Relaxed crystal structures

Zn2AlPN4 (Pc), relaxed in HSE06:
{"group": "Pn", "cell": {"a": 6.254, "b": 5.292, "c": 5.042, "beta": 90.05}, "sites": [["P", "2a", 0, 0.8225, 0], ["Zn", "2a", 0.0001, 0.157, 0.4979], ["Zn", "2a", 0.7518, 0.3278, 0.9987], ["Al", "2a", 0.2487, 0.3234, -0.0017], ["N", "2a", 0.2143, 0.6639, 0.9016], ["N", "2a", 0.7852, 0.6913, 0.869], ["N", "2a", 0.0152, 0.1202, 0.9031], ["N", "2a", 0.9858, 0.808, 0.3259]]}

ZnBeGaPN4 (Pc), relaxed in HSE06:
{"group": "Pn", "cell": {"a": 6.09, "b": 5.122, "c": 4.895, "beta": 89.85}, "sites": [["P", "2a", 0, 0.8195, 0], ["Zn", "2a", -0.001, 0.1602, 0.4978], ["Ga", "2a", 0.7515, 0.3348, 0.9979], ["Be", "2a", 0.2505, 0.3231, -0.0007], ["N", "2a", 0.2172, 0.6548, 0.8932], ["N", "2a", 0.7833, 0.6835, 0.8591], ["N", "2a", 0.0146, 0.1311, 0.9115], ["N", "2a", 0.9848, 0.7949, 0.336]]}

Zn2BPN4 (Pc), relaxed in r2SCAN:
{"group": "Pn", "cell": {"a": 6.079, "b": 4.935, "c": 4.804, "beta": 90.01}, "sites": [["P", "2a", 0, 0.8138, 0], ["Zn", "2a", -0.0009, 0.173, 0.4989], ["Zn", "2a", 0.7507, 0.3317, 0.9985], ["B", "2a", 0.2511, 0.3136, -0.001], ["N", "2a", 0.2169, 0.6255, 0.9148], ["N", "2a", 0.7838, 0.704, 0.8289], ["N", "2a", 0.0418, 0.1366, 0.9142], ["N", "2a", 0.9597, 0.793, 0.341]]}

ZnAl3GeN5 (P21), relaxed in HSE06:
{"group": "P2_1", "cell": {"a": 6.295, "b": 5.067, "c": 13.59, "beta": 96.68}, "sites": [["Al", "2a", 0.0157, 0.4999, 0.0667], ["Al", "2a", 0.5177, 0.4999, 0.0668], ["Ge", "2a", 0.2832, 0.0013, 0.1319], ["Zn", "2a", 0.783, 0.0001, 0.1331], ["Zn", "2a", 0.3163, 0.4997, 0.2665], ["Ge", "2a", 0.8174, 0.503, 0.27], ["Al", "2a", 0.0823, 0.0005, 0.3341], ["Al", "2a", 0.5845, 0, 0.3352], ["Al", "2a", 0.1154, 0.5004, 0.4685], ["Al", "2a", 0.6185, 0.4994, 0.4679], ["N", "2a", 0.0333, 0.8715, 0.064], ["N", "2a", 0.4986, 0.8714, 0.0638], ["N", "2a", 0.2808, 0.3676, 0.1233], ["N", "2a", 0.7845, 0.4051, 0.1374], ["N", "2a", 0.3164, 0.9051, 0.2653], ["N", "2a", 0.818, 0.8698, 0.2758], ["N", "2a", 0.0692, 0.3734, 0.3372], ["N", "2a", 0.5988, 0.373, 0.3369], ["N", "2a", 0.1183, 0.8782, 0.4658], ["N", "2a", 0.6154, 0.8772, 0.4686]]}

ZnGaAlSiN4 (Pc), relaxed in HSE06:
{"group": "Pn", "cell": {"a": 6.273, "b": 5.338, "c": 5.055, "beta": 89.93}, "sites": [["Si", "2a", 0, 0.8245, 0.002], ["Zn", "2a", -0.0004, 0.1609, 0.4999], ["Ga", "2a", 0.7512, 0.3313, 1.0008], ["Al", "2a", 0.2489, 0.3287, 0.0006], ["N", "2a", 0.2239, 0.6637, 0.8861], ["N", "2a", 0.7759, 0.6742, 0.8731], ["N", "2a", 0.0056, 0.1394, 0.906], ["N", "2a", 0.9948, 0.806, 0.3472]]}

ZnAl2SiN4 (I-42m), relaxed in HSE06:
{"group": "I-42m", "cell": {"a": 4.409, "c": 8.488}, "sites": [["Si", "2a", 0, 0, 0], ["Zn", "2b", 0, 0, 0.5], ["Al", "4d", 0, 0.5, 0.25], ["N", "8i", 0.222, 0.222, 0.1258]]}

ZnGaAl2SiN5 (P21), relaxed in HSE06:
{"group": "P2_1", "cell": {"a": 6.259, "b": 5.04, "c": 13.449, "beta": 96.65}, "sites": [["Al", "2a", 0.0157, 0.4989, 0.0673], ["Ga", "2a", 0.5192, 0.5006, 0.0685], ["Si", "2a", 0.2809, 0.0013, 0.1304], ["Zn", "2a", 0.7879, -0.0004, 0.1343], ["Zn", "2a", 0.3124, 0.4995, 0.2639], ["Si", "2a", 0.8189, 0.5023, 0.2699], ["Al", "2a", 0.0801, 0, 0.3315], ["Ga", "2a", 0.5842, 0.0007, 0.3325], ["Al", "2a", 0.1123, 0.5013, 0.4666], ["Al", "2a", 0.6199, 0.5011, 0.4665], ["N", "2a", 0.0457, 0.8731, 0.0653], ["N", "2a", 0.4935, 0.8846, 0.0697], ["N", "2a", 0.2752, 0.3469, 0.1224], ["N", "2a", 0.7929, 0.4052, 0.1443], ["N", "2a", 0.308, 0.9072, 0.2571], ["N", "2a", 0.8229, 0.8482, 0.2745], ["N", "2a", 0.057, 0.3755, 0.3336], ["N", "2a", 0.6059, 0.388, 0.3322], ["N", "2a", 0.1189, 0.8797, 0.4648], ["N", "2a", 0.6169, 0.8778, 0.4722]]}
